Relaxed structures: Cmcm CsCuO(110) on P63/mmc MoSe2(0001)

2 cells of CsCuO(110) on 6 of MoSe2(0001), with [1-10] along [1-100]; the film is strained by +1.0% and −3.3% in the plane and +1.7% along its normal. The learned potential PET-MAD placed the film on the substrate, for up to three pairs of terminations. DFT then relaxed up to 6 Å on each side of the interface, with the rest of the substrate held and the rest of the film rigid, and the same atoms of each slab alone.

The interface (20 Cs, 20 Cu, 24 Mo, 20 O and 48 Se atoms), relaxed in r2SCAN+rVV10:
132
Lattice="0 5.733 0 -9.9299 0 0 0 0 64" pbc="T T F"
Se -8.27 0.955 6.645
Se -4.96 0.955 6.645
Se -1.65 0.955 6.645
Se -9.925 3.822 6.645
Se -6.615 3.822 6.645
Se -3.305 3.822 6.645
Mo -9.927 1.91 8.299
Mo -6.617 1.91 8.299
Mo -3.307 1.91 8.299
Mo -8.272 4.777 8.299
Mo -4.962 4.777 8.299
Mo -1.652 4.777 8.299
Se -8.273 0.954 9.948
Se -4.963 0.954 9.948
Se -1.653 0.954 9.948
Se -9.928 3.821 9.948
Se -6.617 3.821 9.948
Se -3.308 3.821 9.948
Se -6.62 1.911 13.233
Se -3.31 1.911 13.233
Se 0 1.911 13.233
Se -8.275 4.777 13.233
Se -4.965 4.777 13.233
Se -1.655 4.777 13.233
Mo -8.275 0.956 14.893
Mo -4.965 0.956 14.893
Mo -1.655 0.956 14.893
Mo -6.62 3.822 14.893
Mo -3.31 3.822 14.893
Mo 0 3.822 14.893
Se -6.62 1.911 16.552
Se -3.31 1.911 16.552
Se 0 1.911 16.552
Se -8.275 4.777 16.552
Se -4.965 4.777 16.552
Se -1.655 4.777 16.552
Se -8.275 0.956 19.796
Se -4.965 0.956 19.796
Se -1.655 0.956 19.796
Se -6.62 3.822 19.796
Se -3.31 3.822 19.796
Se 0 3.822 19.796
Mo -6.62 1.911 21.455
Mo -3.31 1.911 21.455
Mo 0 1.911 21.455
Mo -8.275 4.777 21.455
Mo -4.965 4.777 21.455
Mo -1.655 4.777 21.455
Se -8.275 0.956 23.115
Se -4.965 0.956 23.115
Se -1.655 0.956 23.115
Se -6.62 3.822 23.115
Se -3.31 3.822 23.115
Se 0 3.822 23.115
Se -9.926 1.891 26.346
Se -6.619 1.887 26.347
Se -3.311 1.893 26.348
Se -8.271 4.756 26.35
Se -4.966 4.757 26.348
Se -1.653 4.759 26.34
Mo -8.271 0.936 28.009
Mo -4.968 0.934 28.009
Mo -1.652 0.932 28.001
Mo -6.616 3.792 28.008
Mo -3.305 3.81 28.004
Mo -0.004 3.804 28.004
Se -3.303 1.899 29.646
Se -6.617 1.886 29.673
Se -0.005 1.896 29.654
Se -8.272 4.747 29.653
Se -4.966 4.75 29.66
Se -1.653 4.763 29.667
Cs -8.886 0.539 32.971
Cs -3.962 0.508 32.981
O -6.443 2.09 34.067
O -1.473 2.087 34.058
Cu -7.679 3.247 34.682
Cu -5.2 3.24 34.677
Cu -2.713 3.237 34.677
Cu -0.235 3.245 34.668
O -8.926 4.398 35.322
O -3.955 4.387 35.329
Cs -1.471 0.235 36.347
Cs -6.438 0.234 36.357
Cs -8.936 3.337 38.217
Cs -3.971 3.337 38.217
O -6.456 4.956 39.2
O -1.491 4.956 39.2
Cu -7.696 0.35 39.913
Cu -5.212 0.34 39.916
Cu -2.731 0.35 39.913
Cu -0.247 0.34 39.916
O -8.939 1.468 40.629
O -3.974 1.468 40.629
Cs -6.454 3.086 41.614
Cs -1.489 3.086 41.614
Cs -8.936 0.392 43.482
Cs -3.971 0.392 43.482
O -6.456 2.011 44.465
O -1.491 2.011 44.465
Cu -7.696 3.138 45.178
Cu -5.212 3.128 45.18
Cu -2.731 3.138 45.178
Cu -0.247 3.128 45.18
O -8.939 4.256 45.893
O -3.974 4.256 45.893
Cs -6.454 0.142 46.878
Cs -1.489 0.142 46.878
Cs -8.936 3.18 48.746
Cs -3.971 3.18 48.746
O -6.456 4.8 49.73
O -1.491 4.8 49.73
Cu -7.696 0.193 50.442
Cu -5.212 0.184 50.444
Cu -2.731 0.193 50.442
Cu -0.247 0.184 50.444
O -8.939 1.312 51.158
O -3.974 1.312 51.158
Cs -6.454 2.93 52.142
Cs -1.489 2.93 52.142
Cs -8.939 0.278 53.992
Cs -3.974 0.278 53.992
O -6.462 1.842 55.053
O -1.497 1.842 55.053
Cu -7.705 3.001 55.712
Cu -5.218 2.999 55.709
Cu -2.74 3.001 55.712
Cu -0.253 2.999 55.709
O -8.945 4.153 56.358
O -3.98 4.153 56.358
Cs -6.451 5.708 57.357
Cs -1.486 5.708 57.357

The strained slab of Cmcm CsCuO(110) alone (20 Cs, 20 Cu and 20 O atoms), relaxed in r2SCAN+rVV10:
60
Lattice="0 5.733 0 -9.9299 0 0 0 0 38.4" pbc="T T F"
Cs -8.915 0.537 7.073
Cs -3.953 0.536 7.075
O -6.449 2.097 8.035
O -1.485 2.098 8.031
Cu -7.686 3.252 8.68
Cu -5.212 3.252 8.679
Cu -2.722 3.252 8.679
Cu -0.248 3.253 8.675
O -8.933 4.406 9.331
O -3.967 4.406 9.333
Cs -6.444 0.249 10.395
Cs -1.478 0.248 10.392
Cs -8.951 3.354 12.245
Cs -3.986 3.354 12.245
O -6.471 4.973 13.228
O -1.506 4.973 13.228
Cu -7.71 0.366 13.941
Cu -5.226 0.357 13.943
Cu -2.745 0.366 13.941
Cu -0.261 0.357 13.943
O -8.954 1.485 14.657
O -3.989 1.485 14.657
Cs -6.469 3.103 15.641
Cs -1.504 3.103 15.641
Cs -8.951 0.409 17.509
Cs -3.986 0.409 17.509
O -6.471 2.028 18.493
O -1.506 2.028 18.493
Cu -5.226 3.145 19.208
Cu -0.261 3.145 19.208
Cu -7.71 3.155 19.205
Cu -2.745 3.155 19.205
O -8.954 4.273 19.921
O -3.989 4.273 19.921
Cs -6.469 0.158 20.906
Cs -1.504 0.158 20.906
Cs -8.951 3.197 22.774
Cs -3.986 3.197 22.774
O -6.471 4.816 23.757
O -1.506 4.816 23.757
Cu -7.71 0.21 24.47
Cu -5.226 0.2 24.472
Cu -2.745 0.21 24.47
Cu -0.261 0.2 24.472
O -8.954 1.328 25.186
O -3.989 1.328 25.186
Cs -6.469 2.946 26.17
Cs -1.504 2.946 26.17
Cs -8.954 0.295 28.02
Cs -3.989 0.295 28.02
O -6.476 1.859 29.081
O -1.511 1.859 29.081
Cu -7.719 3.017 29.74
Cu -5.233 3.016 29.737
Cu -2.754 3.017 29.74
Cu -0.268 3.016 29.737
O -8.96 4.17 30.386
O -3.995 4.17 30.386
Cs -6.465 5.724 31.385
Cs -1.5 5.724 31.385
